Relaxed surfaces of Mn5Al8 (C2/m)

Miller indices refer to the conventional cell with roughly a = 16.0 Å, b = 3.7 Å, c = 6.1 Å, beta = 94.4°. A slab's termination, or an adsorbate's site, needn't be the most stable one. Unless it was free, the lattice is the bulk crystal's, which may come from another functional.

A (511) slab with F added as an adsorbate (64 Al, 1 F and 40 Mn atoms, net moment 0.4 μB), relaxed in r2SCAN with the first 52 atoms held:
105
Lattice="7.0943 0 0 1.3244 23.2041 0 0 0 20.9998" pbc="T T F"
Al 2.952 0.108 5.827
Al 5.546 1.042 5.834
Al 0.953 1.943 5.822
Al 3.519 2.852 5.835
Al 6.383 6.359 5.834
Mn 1.819 7.258 5.833
Al 2.196 9.893 5.78
Al 7.161 11.71 5.827
Al 2.661 12.644 5.834
Al 5.163 13.545 5.822
Al 7.728 14.454 5.835
Al 3.498 17.961 5.834
Mn 6.028 18.86 5.833
Al 6.405 21.495 5.78
Al 1.408 4.624 5.857
Mn 3.909 5.498 5.922
Al 4.314 8.148 5.86
Mn 4.679 10.833 5.938
Al 5.617 16.226 5.857
Mn 1.024 17.1 5.922
Al 1.429 19.75 5.86
Mn 1.794 22.435 5.938
Mn 6.011 3.698 5.981
Mn 6.825 9.033 5.959
Mn 3.126 15.3 5.981
Mn 3.94 20.635 5.959
Mn 1.904 3.163 8.14
Al 4.418 4.055 8.145
Al 2.373 5.832 8.139
Al 7.399 7.549 8.084
Al 5.266 9.375 8.12
Al 0.697 10.329 8.139
Al 3.188 11.228 8.122
Mn 6.113 14.765 8.14
Al 1.533 15.657 8.145
Al 6.582 17.434 8.139
Al 4.514 19.151 8.084
Al 2.381 20.977 8.12
Al 4.906 21.931 8.139
Al 7.397 22.83 8.122
Al 1.509 0.541 8.162
Mn 4.02 1.379 8.151
Al 6.499 2.338 8.184
Mn 6.969 4.956 8.155
Mn 4.9 6.738 8.194
Mn 2.767 8.555 8.151
Al 5.718 12.143 8.162
Mn 1.135 12.981 8.151
Al 3.614 13.94 8.184
Mn 4.084 16.558 8.155
Mn 2.015 18.34 8.194
Mn 6.976 20.157 8.151
Mn 7.059 0.892 10.296
Al 2.496 1.791 10.341
Al 0.456 3.576 10.33
Al 5.457 5.304 10.325
Mn 0.837 6.27 10.329
Al 3.343 7.107 10.327
Mn 6.308 10.694 10.344
Mn 4.176 12.502 10.305
Mn 2.107 14.286 10.342
Al 2.577 16.902 10.314
Mn 5.056 17.859 10.345
Al 7.567 18.696 10.339
Mn 3.426 22.28 10.347
Al 4.564 0.077 10.401
Mn 4.989 2.676 10.382
Mn 2.975 4.465 10.436
Al 5.882 8.02 10.37
Al 1.28 8.92 10.356
Al 3.809 9.865 10.384
Al 1.676 11.694 10.413
Al 6.703 13.411 10.361
Al 4.657 15.185 10.355
Mn 7.171 16.077 10.358
Al 3.005 19.611 10.378
Al 5.495 20.507 10.359
Al 8.023 21.462 10.375
Mn 0.982 2.135 12.546
Mn 6.042 3.931 12.495
Mn 2.246 10.221 12.541
Mn 3.065 15.543 12.514
Mn 6.47 21.788 12.53
Mn 3.059 0.373 12.636
Al 5.599 1.239 12.631
Al 1.348 4.818 12.601
Al 6.424 6.62 12.632
Mn 4.401 8.397 12.569
Al 4.761 11.09 12.638
Mn 5.165 13.745 12.58
Al 7.669 14.622 12.645
Mn 1.52 20.005 12.561
Al 1.893 22.685 12.636
Al 3.448 2.955 12.664
Al 3.898 5.748 12.7
Al 1.912 7.55 12.661
Al 6.879 9.361 12.716
Mn 7.256 11.99 12.665
Al 2.691 12.886 12.665
Al 5.557 16.388 12.663
Al 1.033 17.294 12.68
Al 3.533 18.196 12.667
Al 6.13 19.126 12.673
Al 4.005 20.947 12.72
F 4.215 4.222 13.871

A (511) slab with F added as an adsorbate (64 Al, 1 F and 40 Mn atoms, net moment 0.1 μB), relaxed in r2SCAN with the first 52 atoms held:
105
Lattice="7.0943 0 0 1.3244 23.2041 0 0 0 20.9998" pbc="T T F"
Al 2.952 0.108 5.827
Al 5.546 1.042 5.834
Al 0.953 1.943 5.822
Al 3.519 2.852 5.835
Al 6.383 6.359 5.834
Mn 1.819 7.258 5.833
Al 2.196 9.893 5.78
Al 7.161 11.71 5.827
Al 2.661 12.644 5.834
Al 5.163 13.545 5.822
Al 7.728 14.454 5.835
Al 3.498 17.961 5.834
Mn 6.028 18.86 5.833
Al 6.405 21.495 5.78
Al 1.408 4.624 5.857
Mn 3.909 5.498 5.922
Al 4.314 8.148 5.86
Mn 4.679 10.833 5.938
Al 5.617 16.226 5.857
Mn 1.024 17.1 5.922
Al 1.429 19.75 5.86
Mn 1.794 22.435 5.938
Mn 6.011 3.698 5.981
Mn 6.825 9.033 5.959
Mn 3.126 15.3 5.981
Mn 3.94 20.635 5.959
Mn 1.904 3.163 8.14
Al 4.418 4.055 8.145
Al 2.373 5.832 8.139
Al 7.399 7.549 8.084
Al 5.266 9.375 8.12
Al 0.697 10.329 8.139
Al 3.188 11.228 8.122
Mn 6.113 14.765 8.14
Al 1.533 15.657 8.145
Al 6.582 17.434 8.139
Al 4.514 19.151 8.084
Al 2.381 20.977 8.12
Al 4.906 21.931 8.139
Al 7.397 22.83 8.122
Al 1.509 0.541 8.162
Mn 4.02 1.379 8.151
Al 6.499 2.338 8.184
Mn 6.969 4.956 8.155
Mn 4.9 6.738 8.194
Mn 2.767 8.555 8.151
Al 5.718 12.143 8.162
Mn 1.135 12.981 8.151
Al 3.614 13.94 8.184
Mn 4.084 16.558 8.155
Mn 2.015 18.34 8.194
Mn 6.976 20.157 8.151
Mn 7.07 0.909 10.289
Mn 4.999 2.697 10.327
Al 0.45 3.59 10.35
Al 5.461 5.312 10.31
Mn 0.846 6.263 10.346
Al 3.356 7.099 10.338
Mn 6.308 10.686 10.348
Mn 4.174 12.502 10.305
Mn 2.101 14.276 10.342
Al 2.567 16.89 10.309
Mn 5.047 17.849 10.335
Al 7.558 18.693 10.334
Al 4.574 0.098 10.428
Al 2.504 1.808 10.361
Mn 2.964 4.477 10.362
Al 5.887 8.018 10.378
Al 1.284 8.912 10.362
Al 3.809 9.867 10.379
Al 1.675 11.688 10.413
Al 6.701 13.404 10.359
Al 4.653 15.18 10.352
Mn 7.167 16.07 10.357
Al 2.992 19.59 10.359
Al 5.479 20.507 10.388
Al 8.018 21.467 10.365
Mn 3.447 22.276 10.408
Mn 5.958 3.97 12.501
Mn 2.249 10.21 12.537
Mn 3.063 15.533 12.505
Mn 1.493 19.998 12.521
Mn 6.507 21.81 12.544
Al 5.616 1.333 12.605
Mn 0.976 2.171 12.554
Al 3.48 3.043 12.632
Mn 4.4 8.415 12.559
Al 4.761 11.09 12.641
Mn 5.165 13.735 12.577
Al 7.67 14.609 12.645
Al 6.124 19.084 12.645
Al 1.867 22.727 12.596
Mn 3.062 0.449 12.711
Al 1.353 4.8 12.658
Al 3.921 5.713 12.682
Al 6.419 6.608 12.666
Al 1.92 7.541 12.677
Al 6.881 9.35 12.725
Mn 7.256 11.979 12.666
Al 2.691 12.878 12.662
Al 5.554 16.368 12.657
Al 1.032 17.275 12.675
Al 3.524 18.184 12.664
Al 3.941 20.866 12.759
F 4.745 21.895 14.009

A (511) slab with F added as an adsorbate (64 Al, 1 F and 40 Mn atoms, net moment 0.3 μB), relaxed in r2SCAN with the first 52 atoms held:
105
Lattice="7.0943 0 0 1.3244 23.2041 0 0 0 20.9998" pbc="T T F"
Al 2.952 0.108 5.827
Al 5.546 1.042 5.834
Al 0.953 1.943 5.822
Al 3.519 2.852 5.835
Al 6.383 6.359 5.834
Mn 1.819 7.258 5.833
Al 2.196 9.893 5.78
Al 7.161 11.71 5.827
Al 2.661 12.644 5.834
Al 5.163 13.545 5.822
Al 7.728 14.454 5.835
Al 3.498 17.961 5.834
Mn 6.028 18.86 5.833
Al 6.405 21.495 5.78
Al 1.408 4.624 5.857
Mn 3.909 5.498 5.922
Al 4.314 8.148 5.86
Mn 4.679 10.833 5.938
Al 5.617 16.226 5.857
Mn 1.024 17.1 5.922
Al 1.429 19.75 5.86
Mn 1.794 22.435 5.938
Mn 6.011 3.698 5.981
Mn 6.825 9.033 5.959
Mn 3.126 15.3 5.981
Mn 3.94 20.635 5.959
Mn 1.904 3.163 8.14
Al 4.418 4.055 8.145
Al 2.373 5.832 8.139
Al 7.399 7.549 8.084
Al 5.266 9.375 8.12
Al 0.697 10.329 8.139
Al 3.188 11.228 8.122
Mn 6.113 14.765 8.14
Al 1.533 15.657 8.145
Al 6.582 17.434 8.139
Al 4.514 19.151 8.084
Al 2.381 20.977 8.12
Al 4.906 21.931 8.139
Al 7.397 22.83 8.122
Al 1.509 0.541 8.162
Mn 4.02 1.379 8.151
Al 6.499 2.338 8.184
Mn 6.969 4.956 8.155
Mn 4.9 6.738 8.194
Mn 2.767 8.555 8.151
Al 5.718 12.143 8.162
Mn 1.135 12.981 8.151
Al 3.614 13.94 8.184
Mn 4.084 16.558 8.155
Mn 2.015 18.34 8.194
Mn 6.976 20.157 8.151
Mn 7.053 0.906 10.304
Mn 4.985 2.689 10.341
Al 5.458 5.304 10.312
Mn 0.844 6.259 10.342
Al 3.355 7.096 10.337
Mn 6.312 10.675 10.344
Mn 4.18 12.491 10.299
Al 6.71 13.387 10.333
Mn 2.125 14.279 10.322
Al 4.665 15.178 10.345
Al 2.586 16.895 10.308
Al 5.473 20.549 10.326
Mn 3.402 22.303 10.338
Al 4.549 0.103 10.411
Al 2.485 1.816 10.358
Al 0.442 3.589 10.353
Mn 2.958 4.479 10.355
Al 5.888 8.009 10.377
Al 1.283 8.907 10.359
Al 3.81 9.858 10.374
Al 1.683 11.683 10.413
Mn 7.174 16.07 10.438
Mn 5.074 17.865 10.412
Al 7.573 18.69 10.355
Al 2.997 19.616 10.389
Al 8.01 21.471 10.383
Mn 5.943 3.949 12.513
Mn 2.256 10.186 12.535
Mn 5.191 13.726 12.538
Mn 3.067 15.53 12.492
Mn 6.439 21.863 12.543
Mn 0.948 2.158 12.572
Al 3.451 3.033 12.641
Mn 4.399 8.401 12.557
Al 4.77 11.077 12.635
Al 7.712 14.524 12.55
Al 6.078 19.294 12.569
Mn 1.504 20.019 12.555
Al 1.859 22.714 12.639
Mn 3.028 0.409 12.666
Al 5.565 1.303 12.661
Al 1.342 4.792 12.661
Al 3.913 5.698 12.678
Al 6.413 6.594 12.666
Al 1.916 7.524 12.671
Al 6.883 9.328 12.728
Mn 7.263 11.941 12.659
Al 2.717 12.858 12.656
Al 5.531 16.318 12.724
Al 1.062 17.305 12.702
Al 3.529 18.209 12.683
Al 3.967 21 12.712
F 6.771 17.036 13.95

A (511) slab (64 Al and 40 Mn atoms), relaxed in r2SCAN with the first 52 atoms held:
104
Lattice="7.0943 0 0 1.3244 23.2041 0 0 0 20.9998" pbc="T T F"
Al 2.952 0.108 5.827
Al 5.546 1.042 5.834
Al 0.953 1.943 5.822
Al 3.519 2.852 5.835
Al 6.383 6.359 5.834
Mn 1.819 7.258 5.833
Al 2.196 9.893 5.78
Al 7.161 11.71 5.827
Al 2.661 12.644 5.834
Al 5.163 13.545 5.822
Al 7.728 14.454 5.835
Al 3.498 17.961 5.834
Mn 6.028 18.86 5.833
Al 6.405 21.495 5.78
Al 1.408 4.624 5.857
Mn 3.909 5.498 5.922
Al 4.314 8.148 5.86
Mn 4.679 10.833 5.938
Al 5.617 16.226 5.857
Mn 1.024 17.1 5.922
Al 1.429 19.75 5.86
Mn 1.794 22.435 5.938
Mn 6.011 3.698 5.981
Mn 6.825 9.033 5.959
Mn 3.126 15.3 5.981
Mn 3.94 20.635 5.959
Mn 1.904 3.163 8.14
Al 4.418 4.055 8.145
Al 2.373 5.832 8.139
Al 7.399 7.549 8.084
Al 5.266 9.375 8.12
Al 0.697 10.329 8.139
Al 3.188 11.228 8.122
Mn 6.113 14.765 8.14
Al 1.533 15.657 8.145
Al 6.582 17.434 8.139
Al 4.514 19.151 8.084
Al 2.381 20.977 8.12
Al 4.906 21.931 8.139
Al 7.397 22.83 8.122
Al 1.509 0.541 8.162
Mn 4.02 1.379 8.151
Al 6.499 2.338 8.184
Mn 6.969 4.956 8.155
Mn 4.9 6.738 8.194
Mn 2.767 8.555 8.151
Al 5.718 12.143 8.162
Mn 1.135 12.981 8.151
Al 3.614 13.94 8.184
Mn 4.084 16.558 8.155
Mn 2.015 18.34 8.194
Mn 6.976 20.157 8.151
Mn 7.061 0.901 10.306
Mn 4.989 2.682 10.343
Al 5.46 5.301 10.314
Mn 0.845 6.26 10.348
Al 3.356 7.098 10.34
Mn 6.308 10.686 10.349
Mn 4.175 12.503 10.306
Mn 2.104 14.284 10.344
Al 2.575 16.903 10.315
Mn 5.054 17.861 10.347
Al 7.567 18.701 10.342
Al 4.563 0.088 10.415
Al 2.493 1.807 10.361
Al 0.446 3.583 10.355
Mn 2.961 4.475 10.36
Al 5.887 8.014 10.379
Al 1.284 8.912 10.362
Al 3.809 9.866 10.38
Al 1.676 11.691 10.415
Al 6.702 13.409 10.362
Al 4.656 15.186 10.356
Mn 7.17 16.078 10.36
Al 3.003 19.615 10.379
Al 5.494 20.515 10.361
Al 8.019 21.469 10.38
Mn 3.424 22.289 10.35
Mn 5.947 3.942 12.516
Mn 2.246 10.209 12.54
Mn 3.064 15.544 12.516
Mn 6.458 21.812 12.546
Mn 0.957 2.142 12.578
Al 3.458 3.019 12.646
Mn 4.397 8.408 12.561
Al 4.759 11.092 12.641
Mn 5.166 13.744 12.579
Al 7.668 14.619 12.645
Mn 1.511 20.01 12.562
Al 1.876 22.694 12.642
Mn 3.047 0.385 12.67
Al 5.576 1.281 12.663
Al 1.346 4.788 12.662
Al 3.912 5.697 12.679
Al 6.414 6.597 12.667
Al 1.914 7.533 12.674
Al 6.877 9.348 12.725
Mn 7.255 11.983 12.669
Al 2.691 12.882 12.664
Al 5.556 16.39 12.664
Al 1.028 17.297 12.678
Al 3.528 18.199 12.666
Al 6.124 19.134 12.676
Al 3.991 20.949 12.718
